Relaxed structures: amorphous Si50Al25P25 oxide

A learned potential made each cell by melting and quenching, and DFT then relaxed it at 0 K.

A cell of the glass, with its volume free (Al8O64P8Si16), relaxed in r2SCAN+rVV10:
96
Lattice="10.7548 0 0 0 10.7548 0 0 0 10.7548" pbc="T T T"
O 3.525 8.974 0.336
Si 10.73 7.593 0.528
Si 7.767 8.804 0.495
O 4.599 6.303 0.596
O 4.471 3.642 0.848
O 6.595 7.718 0.813
O 9.19 8.119 0.761
O 0.897 8.856 0.931
O 4.998 1.245 1.093
O 9.697 0.844 1.288
Si 7.277 4.572 1.437
Si 2.41 8.98 1.484
O 7.334 10.067 1.47
O 0.164 6.372 1.606
P 5.573 6.881 1.591
P 5.201 2.617 1.736
O 6.72 3.054 1.832
O 8.755 4.904 1.931
O 6.359 5.692 2.246
O 2.541 10.43 2.211
O 2.54 7.815 2.588
Si 9.965 5.703 2.679
O 4.975 7.714 2.668
Si 9.744 0.909 2.861
P 7.228 10.128 3.013
O 2.03 2.199 3.084
O 4.737 2.621 3.166
Si 1.861 0.629 3.281
O 7.422 8.534 3.29
O 9.457 2.396 3.371
O 0.324 0.235 3.545
O 8.565 10.705 3.513
O 9.41 7.035 3.578
O 6.035 10.694 3.606
O 10.668 4.71 3.719
Si 3.587 7.485 3.791
O 4.045 5.942 4.081
Al 3.337 2.48 4.185
P 8.217 7.671 4.288
Si 9.888 3.483 4.49
O 4.163 8.822 4.59
O 2.956 0.555 4.657
O 7.283 6.576 4.713
O 8.496 4.172 4.993
O 2.187 7.299 4.957
O 5.897 4.504 5.317
O 3.429 3.667 5.38
Si 4.343 4.989 5.361
O 8.609 8.664 5.361
Si 3.656 10.023 5.493
O 0.043 2.758 5.571
Si 7.351 5.12 5.614
O 0.242 8.526 5.848
P 1.656 8.005 6.166
O 2.465 9.322 6.399
Si 9.702 9.32 6.447
O 9.871 0.136 6.466
O 4.738 10.656 6.494
O 4.077 5.928 6.646
Al 10.671 1.656 6.894
O 7.649 5.695 7.026
O 1.578 7.145 7.391
O 6.651 9.119 7.51
O 1.466 1.187 7.656
Si 5.772 10.444 7.722
O 6.767 0.983 7.813
O 9.226 8.674 7.831
O 9.854 2.641 8.105
O 7.216 3.431 8.179
Si 4.21 6.256 8.208
O 4.268 7.846 8.418
O 0.702 4.493 8.542
Si 7.769 8.446 8.524
Al 7.413 5.277 8.728
O 5.456 5.361 8.784
Al 1.366 6.078 8.816
P 6.943 2.148 8.869
O 2.091 9.843 8.912
P 1.609 0.535 9.04
P 10.179 3.828 9.052
O 4.845 10.432 9.122
O 9.111 4.87 9.178
O 3.04 5.655 9.175
O 7.52 7.035 9.154
Al 3.606 9.08 9.388
O 5.532 2.281 9.502
O 0.24 0.543 9.707
O 7.699 9.488 9.806
O 2.702 1.28 9.866
O 7.988 1.675 9.885
O 0.409 7.038 9.866
Al 4.42 1.111 10.179
O 10.375 3.15 10.427
Al 5.003 4.854 10.415
Al 9.706 1.514 10.461
O 6.849 4.743 10.652

A cell of the glass, with its volume free (Al8O64P8Si16), relaxed in r2SCAN+rVV10:
96
Lattice="11.0948 0 0 0 11.0948 0 0 0 11.0948" pbc="T T T"
O 10.414 5.598 0.651
Si 9.178 6.653 0.704
Al 2.746 7.962 0.782
O 0.992 8.17 0.882
O 3.657 9.374 0.908
O 2.196 2.392 0.954
Si 0.559 2.503 1.021
P 10.019 10.862 1.033
O 4.03 0.825 1.05
O 10.792 1.125 1.05
O 6.689 3.954 1.119
P 6.514 5.447 1.139
O 6.157 10.289 1.276
O 7.89 6.104 1.5
O 9.708 7.919 1.599
Si 4.572 10.451 1.577
O 8.725 10.954 1.833
P 3.387 1.956 1.867
O 3.177 6.757 1.922
P 0.017 8.475 1.976
O 4.419 3.036 2.103
O 10.937 10.029 2.073
O 0.233 3.301 2.334
O 5.613 5.896 2.27
Si 7.155 10.944 2.424
O 6.836 1.4 2.487
Al 6.206 2.974 2.556
Si 4.291 6.539 3.044
O 2.799 1.46 3.175
O 4.389 10.531 3.209
O 0.454 8.015 3.319
O 7.037 3.934 3.766
O 4.801 7.849 3.795
O 6.946 10.04 3.751
Si 10.958 3.676 3.856
O 0.066 5.221 4.011
O 3.826 5.307 4.03
O 9.516 3.02 4.158
Al 5.389 9.404 4.332
Al 3.823 0.722 4.497
Al 0.174 6.825 4.597
O 5.238 1.728 4.69
O 0.903 2.841 4.832
Si 8.173 3.623 4.858
O 9.699 7.226 5.203
O 1.634 6.98 5.54
Si 3.988 4.924 5.583
O 4.264 10.411 5.551
O 7.055 6.679 5.704
O 2.77 1.536 5.79
O 8.763 4.818 5.786
Si 5.874 2.495 5.932
O 7.483 2.579 5.899
P 1.885 2.729 6.003
O 5.212 3.971 5.983
Si 8.625 6.407 6.038
O 2.623 4.09 6.1
O 5.598 8.61 6.276
O 4.363 6.293 6.351
Si 5.806 7.017 6.663
Si 1.829 7.778 6.891
Si 4.422 9.581 6.948
O 7.372 0.077 7.027
O 0.576 8.807 6.986
O 3.133 8.66 7.206
O 1.026 2.496 7.267
O 5.489 1.875 7.435
O 8.868 6.784 7.612
O 9.554 1.241 7.831
O 9.371 9.866 7.821
P 8.531 0.072 8
Al 0.166 1.223 8.027
O 1.778 6.633 8.114
O 6.108 6.753 8.204
O 4.931 10.301 8.248
Si 10.896 9.421 8.265
Al 6.161 0.391 8.515
O 0.612 10.79 8.626
P 4.921 2.626 8.839
O 3.473 2.82 8.763
O 5.817 3.878 8.952
Si 9.648 6.842 8.985
O 10.392 5.378 9.153
O 3.77 5.551 9.161
O 10.69 8.086 9.175
O 7.793 0.164 9.336
Al 5.513 5.561 9.285
P 2.527 6.325 9.423
O 5.483 1.526 9.739
O 2.824 7.595 10.167
O 1.607 5.436 10.314
O 8.697 6.991 10.305
Si 0.075 4.906 10.48
O 0.139 3.303 10.753
O 9.973 10.252 10.809
O 6.023 5.982 10.909
